Relaxed point defects in AlSbZnTe (Pmn21)

Each is one defect in a periodic cell, named by the atoms that it adds and removes. Nearby atoms may have rearranged, and its site needn't be the most stable one. Unless it was free, the lattice is the bulk crystal's, which may come from another functional.

Zn in place of one Sb atom (Al12Sb11Te12Zn13, charge +1), relaxed in r2SCAN+rVV10:
48
Lattice="0 8.6579 -6.1127 0 8.6579 6.1127 12.994 0 0" pbc="T T T"
Sb 1.965 9.583 -4.825
Sb 6.387 9.794 -4.563
Sb 10.692 9.884 -4.531
Zn 2.119 11.646 -3.161
Al 2.137 7.569 -3.092
Al 6.489 7.609 -3.056
Al 10.836 7.67 -3.075
Zn 10.79 11.98 -2.995
Zn 6.432 11.823 -2.949
Te 4.343 3.234 -1.482
Te 8.733 3.369 -1.457
Te 12.945 3.374 -1.488
Sb 4.306 7.547 -1.546
Sb 8.675 7.549 -1.536
Sb 12.987 7.552 -1.539
Te 0.022 11.849 -1.521
Te 4.217 11.818 -1.454
Te 8.633 11.963 -1.447
Al 12.624 1.096 -0.183
Zn 0.27 14 -0.083
Al 4.266 0.992 -0.042
Al 8.55 1.153 0.032
Zn 4.385 5.45 -0.014
Al 8.652 9.716 -0.011
Zn 4.423 14.035 0.037
Zn 8.683 14.165 0.044
Zn 8.734 5.542 0.123
Zn 12.974 5.536 0.099
Al 4.275 9.63 0.096
Al 0.03 9.663 0.055
Te 10.985 14.21 1.394
Te 2.213 5.233 1.522
Sb 6.503 9.789 1.535
Sb 10.832 9.893 1.529
Te 6.522 5.347 1.596
Te 2.257 13.963 1.594
Te 6.555 14.011 1.617
Sb 2.101 9.563 1.716
Te 10.916 5.624 1.79
Al 6.542 7.598 3.003
Zn 10.856 12.03 2.991
Zn 2.147 11.745 3.126
Zn 6.546 11.836 3.146
Al 2.23 7.249 3.206
Al 10.836 7.935 3.299
Sb 4.446 7.454 4.602
Zn 0.163 7.635 4.593
Sb 8.617 7.627 4.656

Zn in place of one Sb atom (Al12Sb11Te12Zn13, charge +3), relaxed in r2SCAN+rVV10:
48
Lattice="0 8.6579 -6.1127 0 8.6579 6.1127 12.994 0 0" pbc="T T T"
Sb 2.197 9.719 -4.623
Sb 6.474 9.773 -4.59
Sb 10.755 9.806 -4.558
Al 6.503 7.607 -3.07
Al 2.201 7.61 -3.032
Al 10.825 7.648 -3.004
Zn 2.218 11.801 -3.034
Zn 6.508 11.822 -3.022
Zn 10.812 11.915 -2.966
Sb 0.023 7.535 -1.559
Te 0.007 3.274 -1.493
Te 4.37 3.297 -1.489
Te 8.684 3.33 -1.478
Sb 4.358 7.536 -1.519
Sb 8.656 7.539 -1.528
Te 0.028 11.904 -1.516
Te 4.349 11.908 -1.493
Te 8.663 11.894 -1.467
Zn 11.653 16.308 -0.626
Al 4.352 1.093 -0.043
Al 8.607 1.124 -0.018
Zn 0.005 5.493 0.016
Zn 4.38 5.461 0.031
Al 0.019 9.668 -0.024
Al 4.373 9.705 -0.013
Al 8.674 9.678 0.014
Zn 4.371 14.055 0.015
Zn 8.577 14.068 0.007
Al 12.966 1.192 0.12
Zn 8.664 5.499 0.059
Zn 0.029 13.743 0.299
Sb 2.166 9.838 1.508
Sb 6.522 9.787 1.533
Sb 10.88 9.813 1.533
Te 10.784 14.118 1.537
Te 2.158 5.332 1.566
Te 6.522 5.357 1.597
Te 10.865 5.401 1.604
Te 6.485 14.027 1.593
Te 2.223 14.055 1.587
Al 2.625 7.599 2.736
Al 6.492 7.599 2.993
Al 10.652 7.629 2.964
Zn 6.527 11.846 3.092
Zn 10.828 11.849 3.115
Zn 2.212 11.859 3.134
Sb 4.386 7.524 4.636
Sb 8.621 7.552 4.638

Zn in place of one Sb atom (Al12Sb11Te12Zn13, charge +5), relaxed in r2SCAN+rVV10:
48
Lattice="0 8.6579 -6.1127 0 8.6579 6.1127 12.994 0 0" pbc="T T T"
Sb 2.329 9.74 -4.595
Sb 6.511 9.746 -4.613
Sb 10.785 9.86 -4.558
Al 2.265 7.594 -3.066
Al 6.527 7.598 -3.09
Zn 6.497 11.827 -3.101
Zn 2.319 11.827 -3.03
Al 10.893 7.618 -2.927
Zn 10.808 12.003 -2.825
Te 0.086 3.315 -1.55
Sb 0.114 7.542 -1.577
Sb 8.672 7.561 -1.553
Te 0.093 11.91 -1.558
Te 4.428 3.313 -1.505
Te 8.661 3.375 -1.524
Sb 4.399 7.54 -1.547
Te 4.417 11.902 -1.5
Te 8.616 11.918 -1.5
Al 4.418 1.11 -0.097
Al 8.584 1.212 -0.082
Al 0.106 9.679 -0.076
Zn 0.084 5.508 -0.016
Zn 4.408 5.478 -0.01
Zn 8.679 5.521 0.025
Al 4.41 9.696 -0.041
Al 8.666 9.707 -0.027
Zn 4.408 14.03 -0.019
Zn 8.573 14.039 -0.021
Al 0.104 1.54 0.326
Zn 0.098 13.549 0.415
Zn 10.299 16.226 0.387
Sb 10.921 9.838 1.418
Te 2.212 5.32 1.534
Te 10.907 5.31 1.524
Sb 2.214 9.845 1.485
Sb 6.545 9.773 1.527
Te 6.543 5.358 1.555
Te 2.297 14.04 1.58
Te 6.514 14.049 1.554
Te 10.83 13.971 1.621
Al 10.433 7.603 2.625
Al 2.634 7.595 2.69
Al 6.342 7.573 2.948
Zn 6.523 11.858 3.023
Zn 2.325 11.855 3.099
Zn 10.829 11.614 3.267
Sb 8.608 7.589 4.52
Sb 4.323 7.513 4.646

Zn in place of one Sb atom (Al12Sb11Te12Zn13, charge -1), relaxed in r2SCAN+rVV10:
48
Lattice="0 8.6579 -6.1127 0 8.6579 6.1127 12.994 0 0" pbc="T T T"
Sb 10.929 9.746 -4.693
Sb 2.122 9.77 -4.651
Sb 6.524 9.804 -4.539
Al 2.128 7.61 -3.099
Al 10.856 7.599 -3.121
Zn 2.16 11.801 -3.051
Zn 10.83 11.785 -3.078
Al 6.489 7.616 -3.019
Zn 6.478 11.843 -2.935
Te 4.286 3.282 -1.454
Te 8.686 3.279 -1.476
Te 12.979 3.459 -1.47
Sb 8.692 7.542 -1.543
Sb 4.283 7.552 -1.53
Sb 12.981 7.554 -1.521
Te 12.989 11.788 -1.484
Te 4.283 11.895 -1.408
Te 8.686 11.919 -1.447
Zn 0.139 14.193 -0.474
Al 0.07 1.1 -0.297
Al 8.68 1.056 0.021
Al 8.679 9.693 0.028
Al 4.355 1.068 0.054
Zn 4.253 5.485 0.069
Zn 8.662 5.469 0.052
Al 12.967 9.641 0.108
Al 4.23 9.665 0.092
Zn 4.371 14.108 0.101
Zn 8.67 14.122 0.08
Zn 12.976 5.566 0.16
Te 10.955 14.082 1.428
Sb 6.469 9.772 1.518
Te 2.114 14.06 1.491
Te 6.46 5.361 1.589
Sb 10.796 9.693 1.638
Te 2.141 5.443 1.719
Te 10.778 5.41 1.655
Sb 2.091 9.639 1.72
Te 6.516 14.008 1.66
Al 6.444 7.602 3.026
Zn 2.113 11.876 3.049
Zn 10.858 11.905 3.016
Zn 6.479 11.806 3.158
Al 10.771 7.558 3.328
Al 2.065 7.531 3.53
Sb 8.508 7.538 4.635
Zn 12.832 7.693 4.561
Sb 4.407 7.541 4.677

Zn in place of one Sb atom (Al12Sb11Te12Zn13, charge -3), relaxed in r2SCAN+rVV10:
48
Lattice="0 8.6579 -6.1127 0 8.6579 6.1127 12.994 0 0" pbc="T T T"
Sb 2.102 9.781 -4.589
Sb 6.497 9.761 -4.582
Sb 10.897 9.788 -4.587
Al 2.16 7.609 -3.07
Al 10.836 7.613 -3.071
Al 6.496 7.611 -3.028
Zn 2.132 11.848 -3.027
Zn 6.498 11.86 -3.035
Zn 10.872 11.851 -3.02
Te 4.336 3.231 -1.457
Te 8.655 3.231 -1.459
Sb 0.001 7.542 -1.518
Sb 4.322 7.557 -1.517
Sb 8.671 7.558 -1.519
Te 4.338 11.958 -1.471
Te 8.659 11.961 -1.472
Te 12.992 3.237 -1.43
Te 0.009 11.998 -1.42
Al 0 0.776 -0.184
Al 4.294 1 0.036
Al 8.703 1.006 0.04
Zn 12.992 5.439 0.026
Zn 4.302 5.452 0.03
Zn 8.692 5.451 0.03
Al -0.001 9.748 -0.029
Al 4.305 9.736 0.015
Al 8.687 9.738 0.011
Zn 4.298 14.184 0.043
Zn 8.691 14.191 0.04
Zn 12.991 14.418 -0.041
Sb 2.155 9.73 1.532
Sb 10.834 9.735 1.529
Sb 6.497 9.752 1.519
Te 2.176 5.394 1.575
Te 6.497 5.412 1.577
Te 10.816 5.397 1.58
Te 2.171 14.01 1.626
Te 6.496 14.046 1.591
Te 10.82 14.013 1.626
Al 6.496 7.619 3.138
Zn 2.131 11.807 3.1
Zn 6.495 11.819 3.092
Zn 10.856 11.809 3.1
Al 1.895 7.605 3.196
Al 11.095 7.612 3.194
Sb 4.26 7.557 4.53
Sb 8.731 7.567 4.53
Zn 12.991 7.512 4.57

Zn in place of one Sb atom (Al12Sb11Te12Zn13, charge -2, atomic moments summing to 0.4 μB), relaxed in r2SCAN+rVV10:
48
Lattice="0 8.6579 -6.1127 0 8.6579 6.1127 12.994 0 0" pbc="T T T"
Sb 2.077 9.729 -4.609
Sb 6.465 9.756 -4.6
Sb 10.809 9.826 -4.52
Al 2.168 7.594 -3.044
Al 6.494 7.605 -3.048
Al 10.822 7.624 -3.046
Zn 2.126 11.801 -3.038
Zn 6.469 11.83 -3.022
Zn 10.868 11.914 -2.981
Te 4.342 3.222 -1.465
Te 8.676 3.277 -1.469
Sb 12.991 7.545 -1.512
Sb 4.335 7.552 -1.512
Sb 8.654 7.552 -1.517
Te 4.309 11.926 -1.454
Te 8.637 11.977 -1.474
Te 12.957 3.179 -1.423
Te 0.03 12.054 -1.418
Al 12.863 0.76 -0.063
Al 4.269 0.985 0.01
Al 8.672 1.045 0.022
Zn 4.343 5.443 0.018
Zn 12.965 5.418 0.012
Al 4.293 9.708 0.043
Al 8.65 9.743 -0.016
Al 0.01 9.77 -0.037
Zn 8.727 14.21 0.027
Zn 0.206 14.467 0.014
Zn 8.686 5.472 0.06
Zn 4.34 14.159 0.051
Te 2.18 5.311 1.52
Sb 6.491 9.752 1.529
Sb 10.816 9.82 1.468
Te 6.498 5.385 1.596
Te 10.828 5.449 1.611
Sb 2.128 9.67 1.569
Te 6.539 14.039 1.579
Te 10.897 14.083 1.568
Te 2.237 13.977 1.679
Al 1.919 7.442 3.126
Al 6.501 7.607 3.122
Al 11.075 7.742 3.112
Zn 2.119 11.746 3.137
Zn 6.51 11.823 3.092
Zn 10.861 11.875 3.057
Sb 4.255 7.52 4.528
Sb 8.75 7.595 4.525
Zn 12.982 7.552 4.546

Al in place of one Te atom (Al13Sb12Te11Zn12, charge +1), loosely relaxed in r2SCAN+rVV10:
48
Lattice="0 8.6579 -6.1127 0 8.6579 6.1127 12.994 0 0" pbc="T T T"
Sb 2.148 9.654 -4.583
Sb 6.492 9.775 -4.552
Sb 10.896 9.834 -4.459
Al 2.144 7.444 -3.107
Zn 2.409 11.706 -3.088
Zn 10.624 12.019 -3.059
Al 6.473 7.596 -3.025
Al 10.833 7.604 -2.997
Zn 6.477 11.856 -3.024
Te 0.009 3.257 -1.478
Te 4.321 3.283 -1.458
Te 8.699 3.296 -1.46
Sb 0.027 7.357 -1.542
Sb 4.29 7.488 -1.53
Sb 8.646 7.578 -1.517
Te 4.36 11.899 -1.389
Te 8.61 12.01 -1.413
Al 12.867 11.819 -1.292
Al 0.206 9.555 -0.161
Zn 12.741 14.092 -0.222
Al 4.347 1.059 0.008
Al 12.982 1.091 0.017
Zn 8.627 5.497 0.034
Al 4.369 9.641 0.025
Al 8.7 9.745 0.006
Al 8.69 1.128 0.083
Zn 0.014 5.366 0.092
Zn 4.307 5.449 0.093
Zn 4.298 14.125 0.091
Zn 8.635 14.236 0.064
Sb 10.963 9.878 1.377
Te 2.036 13.936 1.446
Sb 6.54 9.78 1.543
Te 6.493 5.406 1.624
Te 10.82 5.489 1.59
Sb 2.218 9.722 1.553
Te 6.48 14.048 1.601
Te 10.787 14.087 1.587
Te 2.125 5.323 1.696
Al 10.864 7.76 3.013
Al 2.191 7.593 3.122
Al 6.532 7.645 3.105
Zn 2.171 11.833 3.073
Zn 6.506 11.849 3.117
Zn 10.852 11.864 3.061
Sb 4.364 7.53 4.623
Sb 12.981 7.63 4.575
Sb 8.73 7.653 4.602

Al in place of one Te atom (Al13Sb12Te11Zn12, charge +3), relaxed in r2SCAN+rVV10:
48
Lattice="0 8.6579 -6.1127 0 8.6579 6.1127 12.994 0 0" pbc="T T T"
Sb 2.135 9.696 -4.57
Sb 10.88 9.694 -4.552
Sb 6.499 9.822 -4.486
Zn 2.457 11.871 -3.159
Zn 10.512 11.885 -3.185
Al 2.212 7.523 -2.987
Al 10.765 7.515 -2.981
Al 6.488 7.598 -3.047
Zn 6.483 11.912 -2.969
Al 0.021 10.376 -2.6
Te 0.002 3.317 -1.465
Sb 12.985 7.488 -1.509
Sb 4.359 7.57 -1.484
Sb 8.615 7.568 -1.483
Te 4.331 3.341 -1.424
Te 8.672 3.329 -1.423
Te 4.334 11.97 -1.4
Te 8.647 11.971 -1.416
Al 0.005 1.095 -0.071
Al 4.426 1.133 0.007
Al 8.583 1.128 0.019
Al 0.006 9.665 0.048
Al 4.374 9.729 0.026
Al 8.633 9.731 0.02
Zn 0.011 5.4 0.139
Zn 4.368 5.518 0.092
Zn 8.627 5.511 0.085
Zn 4.349 14.199 0.053
Zn 8.639 14.192 0.052
Zn 12.992 14.569 0.358
Sb 2.19 9.826 1.502
Sb 10.818 9.825 1.5
Te 2.164 5.424 1.627
Te 10.838 5.436 1.616
Sb 6.506 9.82 1.573
Te 2.198 14.002 1.609
Te 6.495 14.049 1.597
Te 10.79 14 1.606
Te 6.501 5.43 1.658
Al 2.192 7.676 3.074
Al 6.499 7.673 3.106
Al 10.805 7.677 3.078
Zn 10.817 11.822 3.148
Zn 6.499 11.875 3.137
Zn 2.183 11.822 3.152
Sb 0.003 7.583 4.54
Sb 4.323 7.615 4.625
Sb 8.676 7.612 4.631

Al in place of one Te atom (Al13Sb12Te11Zn12, charge +5), relaxed in r2SCAN+rVV10:
48
Lattice="0 8.6579 -6.1127 0 8.6579 6.1127 12.994 0 0" pbc="T T T"
Sb 2.204 9.766 -4.598
Sb 10.787 9.757 -4.607
Sb 6.497 9.883 -4.441
Al 12.986 9.503 -3.182
Zn 2.652 11.967 -3.247
Zn 10.376 11.959 -3.243
Al 6.493 7.625 -3.068
Al 2.299 7.527 -2.989
Al 10.687 7.522 -2.989
Zn 6.514 11.979 -2.92
Te 0.004 3.348 -1.47
Sb 12.988 7.481 -1.484
Sb 4.402 7.591 -1.462
Sb 8.583 7.592 -1.464
Te 4.337 3.366 -1.428
Te 8.661 3.364 -1.427
Te 4.371 12.011 -1.371
Te 8.653 12.01 -1.372
Al 0.004 1.108 -0.11
Al 4.553 1.136 -0.085
Al 8.433 1.134 -0.093
Al 4.388 9.752 0.015
Al 8.603 9.752 0.017
Zn 4.401 5.523 0.081
Zn 8.593 5.523 0.075
Zn 4.362 14.215 0.105
Zn 8.624 14.22 0.1
Zn 0.007 5.233 0.294
Al 12.991 9.399 0.396
Zn 12.987 14.587 0.371
Te 2.209 5.513 1.61
Te 10.791 5.502 1.602
Sb 2.251 9.861 1.561
Sb 6.495 9.858 1.582
Sb 10.74 9.856 1.562
Te 2.191 14.025 1.614
Te 10.792 14.017 1.616
Te 6.495 14.071 1.621
Te 6.501 5.443 1.657
Al 2.225 7.714 3.135
Al 6.492 7.687 3.062
Al 10.776 7.703 3.126
Zn 6.498 11.91 3.134
Zn 2.194 11.875 3.175
Zn 10.804 11.867 3.18
Sb 0.001 7.576 4.546
Sb 4.365 7.585 4.644
Sb 8.631 7.589 4.635

Al in place of one Te atom (Al13Sb12Te11Zn12, charge -3), relaxed in r2SCAN+rVV10:
48
Lattice="0 8.6579 -6.1127 0 8.6579 6.1127 12.994 0 0" pbc="T T T"
Sb 2.168 9.801 -4.599
Sb 6.499 9.785 -4.617
Sb 10.822 9.812 -4.6
Al 2.151 7.641 -3.052
Al 6.5 7.642 -3.059
Al 10.849 7.65 -3.052
Zn 1.92 11.807 -2.87
Zn 6.501 11.811 -2.945
Zn 11.079 11.815 -2.87
Te 0.003 3.294 -1.459
Te 4.328 3.269 -1.456
Te 8.67 3.275 -1.462
Sb 0.004 7.589 -1.494
Sb 4.339 7.61 -1.533
Sb 8.66 7.615 -1.533
Te 4.316 11.916 -1.486
Te 8.685 11.938 -1.483
Al 0.003 12.004 -1.462
Al 0.006 9.912 -0.128
Al 4.307 1.009 -0.009
Al 8.687 1.015 -0.014
Al 12.992 1.028 -0.035
Zn -0.001 5.513 0.036
Zn 4.308 5.524 0.019
Zn 8.687 5.526 0.018
Al 4.305 9.747 0.048
Al 8.695 9.759 0.042
Zn 0.001 13.898 -0.027
Zn 4.309 14.085 0.057
Zn 8.683 14.102 0.067
Sb 2.123 9.719 1.547
Sb 10.876 9.73 1.544
Sb 6.502 9.764 1.543
Te 2.191 5.349 1.567
Te 6.498 5.346 1.565
Te 10.803 5.36 1.567
Te 6.494 14.038 1.613
Te 2.171 14.063 1.632
Te 10.827 14.074 1.629
Al 6.493 7.567 3.046
Al 2.135 7.559 3.064
Al 10.85 7.57 3.062
Zn 2.158 11.818 3.071
Zn 6.497 11.826 3.122
Zn 10.842 11.83 3.068
Sb 4.332 7.499 4.574
Sb 8.653 7.503 4.571
Sb 12.987 7.485 4.636

Al in place of one Te atom (Al13Sb12Te11Zn12, charge +2, atomic moments summing to 0.4 μB), relaxed in r2SCAN+rVV10:
48
Lattice="0 8.6579 -6.1127 0 8.6579 6.1127 12.994 0 0" pbc="T T T"
Sb 2.178 9.706 -4.561
Sb 10.938 9.706 -4.51
Sb 6.521 9.807 -4.517
Zn 10.525 11.923 -3.192
Al 6.495 7.599 -3.056
Zn 2.271 11.917 -3.137
Al 2.201 7.542 -3.002
Al 10.812 7.517 -2.97
Zn 6.451 11.883 -2.983
Al 12.99 10.964 -2.324
Te 0.013 3.276 -1.451
Sb 0.014 7.455 -1.508
Sb 4.362 7.562 -1.503
Sb 8.631 7.558 -1.502
Te 4.333 3.309 -1.44
Te 8.681 3.302 -1.43
Te 4.279 11.96 -1.443
Te 8.636 11.953 -1.427
Al 0.054 1.056 -0.035
Al 4.403 1.109 0.025
Al 12.941 9.647 -0.007
Al 4.33 9.727 0.01
Al 8.635 9.711 0.025
Zn 4.347 14.17 0.04
Al 8.665 1.125 0.066
Zn 0.038 5.411 0.098
Zn 4.394 5.501 0.059
Zn 8.624 5.494 0.062
Zn 8.635 14.166 0.058
Zn 0.007 14.539 0.342
Sb 2.139 9.8 1.484
Sb 6.482 9.808 1.549
Sb 10.806 9.783 1.527
Te 2.204 5.438 1.582
Te 10.842 5.444 1.582
Te 2.203 13.995 1.611
Te 6.492 14.033 1.601
Te 10.795 13.989 1.608
Te 6.51 5.418 1.652
Al 10.794 7.649 3.096
Al 2.201 7.659 3.059
Al 6.504 7.667 3.103
Zn 2.174 11.795 3.131
Zn 10.838 11.801 3.147
Zn 6.502 11.851 3.138
Sb 0.009 7.562 4.536
Sb 4.333 7.598 4.619
Sb 8.672 7.604 4.655

Al in place of one Te atom (Al13Sb12Te11Zn12, charge +4, atomic moments summing to 0.4 μB), loosely relaxed in r2SCAN+rVV10:
48
Lattice="0 8.6579 -6.1127 0 8.6579 6.1127 12.994 0 0" pbc="T T T"
Sb 2.136 9.718 -4.56
Sb 10.858 9.715 -4.559
Sb 6.498 9.856 -4.457
Zn 2.579 11.913 -3.213
Zn 10.444 11.912 -3.206
Al 6.489 7.612 -3.056
Al 2.247 7.515 -2.984
Al 10.726 7.516 -2.985
Zn 6.502 11.952 -2.942
Al 12.989 9.972 -2.735
Te 0.008 3.328 -1.476
Sb 12.981 7.418 -1.518
Sb 4.377 7.578 -1.475
Sb 8.599 7.578 -1.474
Te 4.328 3.342 -1.426
Te 8.672 3.338 -1.429
Te 4.363 11.993 -1.378
Te 8.649 11.999 -1.388
Al 0 1.107 -0.074
Al 4.467 1.137 -0.008
Al 8.521 1.136 -0.017
Al 4.376 9.736 0.023
Al 8.617 9.742 0.017
Zn 4.376 5.515 0.08
Zn 8.619 5.512 0.074
Al 12.989 9.575 0.105
Zn 4.36 14.216 0.085
Zn 8.634 14.218 0.083
Zn 0.008 5.33 0.196
Zn 12.991 14.582 0.36
Sb 2.192 9.843 1.503
Sb 10.795 9.845 1.503
Te 2.183 5.464 1.62
Te 10.819 5.457 1.612
Sb 6.498 9.835 1.577
Te 2.196 14.016 1.605
Te 10.795 14.011 1.608
Te 6.497 14.06 1.614
Te 6.503 5.438 1.654
Al 2.203 7.699 3.091
Al 6.498 7.681 3.084
Al 10.804 7.692 3.08
Zn 2.189 11.845 3.147
Zn 6.497 11.886 3.137
Zn 10.815 11.842 3.153
Sb 0.002 7.589 4.545
Sb 4.338 7.611 4.638
Sb 8.67 7.613 4.633

Al in place of one Zn atom (Al25Sb24Te24Zn23, charge +1), relaxed in r2SCAN+rVV10:
96
Lattice="0 8.6579 -12.2254 0 -8.6579 -12.2254 -12.994 8.6579 0" pbc="T T T"
Sb -2.176 1.1 -22.924
Te -6.49 5.38 -22.85
Al -10.824 7.6 -21.382
Zn -2.15 3.134 -21.324
Zn -6.49 3.185 -21.343
Sb 0 -1.11 -19.868
Sb -8.658 7.547 -19.865
Te -8.657 3.286 -19.8
Te -4.321 3.286 -19.798
Te -12.991 11.935 -19.778
Zn -0.004 -3.179 -18.303
Al 0 1.041 -18.322
Al -4.328 1.052 -18.334
Zn -8.656 5.479 -18.296
Zn -4.336 5.478 -18.286
Al -8.665 9.712 -18.336
Te -2.171 -3.274 -16.754
Sb -6.496 1.118 -16.819
Sb -2.166 1.118 -16.802
Te -10.83 5.381 -16.751
Sb -10.827 9.775 -16.803
Te -6.5 5.382 -16.742
Te -2.169 5.382 -16.738
Al -2.195 -1.058 -15.292
Al -6.504 -1.045 -15.286
Zn -10.785 3.189 -15.257
Al -10.798 7.6 -15.293
Al -6.488 7.613 -15.288
Al -2.169 7.605 -15.271
Zn -6.483 3.184 -15.246
Zn -2.166 3.19 -15.232
Zn -10.818 11.846 -15.232
Sb -8.659 -1.115 -13.753
Sb -4.34 -1.099 -13.758
Sb 0.001 -1.079 -13.765
Sb -4.334 7.543 -13.754
Sb 0 7.547 -13.755
Sb -8.652 7.562 -13.76
Te 0 -5.378 -13.692
Te -8.65 3.275 -13.689
Te -4.33 3.283 -13.686
Te -12.99 11.946 -13.688
Te -8.656 11.942 -13.687
Al 0 -7.636 -12.186
Zn -4.365 -3.176 -12.213
Al 0 -3.192 -12.174
Al -8.652 1.047 -12.224
Al -4.338 1.064 -12.221
Al 0.001 1.091 -12.19
Zn -8.63 5.484 -12.218
Zn -4.344 5.477 -12.18
Zn -0.004 5.484 -12.169
Al -8.655 9.723 -12.222
Al -4.341 9.704 -12.223
Zn -8.659 14.135 -12.18
Sb -10.817 1.1 -10.699
Sb -6.496 1.118 -10.691
Sb -2.174 1.133 -10.695
Sb -10.819 9.791 -10.695
Sb -6.497 9.776 -10.691
Te -2.167 -3.28 -10.625
Te -10.825 5.378 -10.626
Te -6.509 5.38 -10.623
Te -2.175 5.386 -10.633
Te -10.825 14.044 -10.633
Al -6.494 -1.047 -9.164
Al -6.499 7.611 -9.163
Al -2.17 7.599 -9.156
Al -2.157 -1.006 -9.143
Zn -10.838 3.134 -9.1
Zn -6.491 3.184 -9.117
Zn -2.164 3.201 -9.118
Al -10.836 7.652 -9.143
Zn -10.822 11.86 -9.118
Sb -4.33 -1.115 -7.639
Sb 0 -1.106 -7.624
Te -8.666 3.287 -7.575
Te -4.328 3.285 -7.572
Sb -8.664 7.543 -7.638
Sb -4.336 7.546 -7.639
Te -12.991 11.94 -7.577
Zn -0.004 -3.178 -6.052
Al -4.33 1.059 -6.111
Al 0.001 1.068 -6.1
Zn -8.668 5.478 -6.06
Zn -4.349 5.479 -6.07
Al -8.663 9.718 -6.111
Sb -6.497 1.118 -4.595
Sb -2.166 1.109 -4.582
Sb -10.827 9.768 -4.581
Te -10.832 5.381 -4.512
Te -6.502 5.383 -4.516
Zn -6.499 3.184 -3.021
Zn -2.205 3.191 -3.037
Al -10.825 7.606 -3.045
Te -4.337 3.276 -1.461

Te in place of one Sb atom (Al24Sb23Te25Zn24, charge +1), relaxed in r2SCAN+rVV10:
96
Lattice="0 8.6579 -12.2254 0 -8.6579 -12.2254 -12.994 8.6579 0" pbc="T T T"
Sb -2.167 1.108 -22.925
Te -6.497 5.374 -22.853
Al -10.822 7.608 -21.385
Zn -6.494 3.182 -21.348
Zn -2.186 3.159 -21.342
Sb 0 -1.106 -19.869
Sb -8.653 7.545 -19.864
Te -8.658 3.288 -19.796
Te -4.337 3.279 -19.791
Te 0 3.28 -19.812
Zn -0.004 -3.163 -18.28
Al -4.336 1.049 -18.33
Al 0 1.049 -18.319
Zn -8.665 5.483 -18.286
Zn -4.347 5.466 -18.286
Al -8.658 9.707 -18.33
Sb -6.495 1.115 -16.801
Sb -2.17 1.109 -16.81
Sb -10.824 9.766 -16.81
Te -2.171 -3.279 -16.744
Te -10.83 5.379 -16.743
Te -6.501 5.38 -16.733
Te -2.173 5.388 -16.742
Al -6.496 -1.051 -15.271
Al -2.167 -1.054 -15.276
Al -10.828 7.604 -15.275
Al -6.499 7.607 -15.27
Al -2.165 7.606 -15.258
Zn -10.828 3.19 -15.236
Zn -6.493 3.183 -15.228
Zn -2.161 3.169 -15.235
Zn -10.829 11.826 -15.234
Sb -0.001 -1.113 -13.756
Sb -8.659 -1.116 -13.747
Sb -4.327 -1.113 -13.748
Te -12.99 3.276 -13.683
Te -8.667 3.276 -13.683
Te -4.322 3.279 -13.682
Te 0.001 3.285 -13.686
Sb -8.668 7.545 -13.748
Sb -4.336 7.542 -13.748
Sb -0.001 7.543 -13.743
Te -8.667 11.937 -13.683
Al 0.001 -7.605 -12.215
Zn -4.34 -3.181 -12.179
Zn -0.007 -3.178 -12.191
Al -4.333 1.05 -12.219
Al -8.66 1.051 -12.218
Al 0 1.051 -12.237
Zn -8.664 5.477 -12.178
Zn -4.338 5.474 -12.175
Zn -0.006 5.474 -12.171
Al -8.661 9.708 -12.219
Al -4.334 9.708 -12.219
Zn -8.667 14.131 -12.175
Sb -10.827 1.111 -10.697
Sb -6.493 1.116 -10.695
Sb -2.152 1.13 -10.694
Sb -10.842 9.786 -10.694
Sb -6.501 9.774 -10.695
Te -2.157 -3.289 -10.615
Te -10.847 5.372 -10.617
Te -6.506 5.374 -10.628
Te -2.171 5.383 -10.626
Te -10.832 14.039 -10.626
Al -6.494 -1.054 -9.173
Al -2.234 -1.048 -9.21
Al -10.76 7.61 -9.209
Al -6.502 7.604 -9.172
Al -2.172 7.608 -9.158
Zn -10.807 3.165 -9.116
Zn -6.492 3.182 -9.123
Zn -2.178 3.197 -9.117
Zn -10.813 11.852 -9.118
Sb -4.332 -1.113 -7.62
Te 0 -1.096 -7.637
Te -8.654 3.277 -7.568
Te -4.333 3.288 -7.569
Te 0.001 3.285 -7.58
Sb -8.663 7.542 -7.618
Sb -4.342 7.546 -7.64
Al -4.345 1.068 -6.109
Al 0 1.131 -6.05
Zn -8.651 5.46 -6.061
Zn -4.338 5.484 -6.061
Al -8.649 9.726 -6.11
Zn 0.001 -3.268 -6.003
Sb -6.499 1.115 -4.575
Sb -2.182 1.104 -4.581
Sb -10.812 9.761 -4.58
Te -10.822 5.388 -4.515
Te -6.498 5.379 -4.506
Zn -6.493 3.183 -3.001
Zn -2.156 3.19 -3.01
Al -10.829 7.606 -3.031
Te -4.32 3.277 -1.458
